Relaxed structures: Ti2MoSeTe5

In Ti2MoSeTe5, a fraction x of the Mo atoms was replaced by W. Every composition used one cell of 18 atoms with 2 of these sites, and the atoms and the lattice relaxed.

Ti4MoWSe2Te10 (Cm), relaxed in rVV10:
{"group": "Cm", "cell": {"a": 13.885, "b": 11.056, "c": 6.372, "beta": 99.74}, "sites": [["Mo", "2a", 0.0018, 0, 0.5134], ["Se", "2a", 0.3856, 0.5, 0.794], ["Se", "2a", 0.3859, 0, 0.2926], ["Te", "2a", 0.1383, 0.5, 0.3841], ["Te", "2a", 0.1383, 0, 0.8846], ["Te", "4b", 0.1306, 0.3356, 0.8846], ["Te", "4b", 0.1317, 0.1638, 0.3851], ["Te", "4b", 0.3686, 0.3366, 0.2937], ["Te", "4b", 0.3694, 0.1638, 0.7943], ["Ti", "4b", 0.4979, 0.3383, 0.9996], ["Ti", "4b", 0.4983, 0.1646, 0.4967], ["W", "2a", 0.0015, 0.5, 0.0147]]}

Ti2WSeTe5 (Cm), relaxed in r2SCAN+rVV10:
{"group": "Cm", "cell": {"a": 6.285, "b": 10.918, "c": 7.144, "beta": 106.33}, "sites": [["Se", "2a", 0.0951, 0, 0.7761], ["Te", "2a", 0.2544, 0, 0.2714], ["Te", "4b", 0.075, 0.3369, 0.7424], ["Te", "4b", 0.2447, 0.3364, 0.2579], ["Ti", "4b", 0.5, 0.3368, 0.997], ["W", "2a", 0.4878, 0, 0.0022]]}

Ti2WSeTe5 (Cm), relaxed in rVV10:
{"group": "Cm", "cell": {"a": 6.372, "b": 11.068, "c": 7.14, "beta": 106.41}, "sites": [["Se", "2a", 0.0931, 0, 0.7717], ["Te", "2a", 0.2538, 0, 0.2762], ["Te", "4b", 0.075, 0.3364, 0.7383], ["Te", "4b", 0.246, 0.3359, 0.2618], ["Ti", "4b", 0.0002, 0.1631, 0.9966], ["W", "2a", 0.4873, 0, 0.003]]}
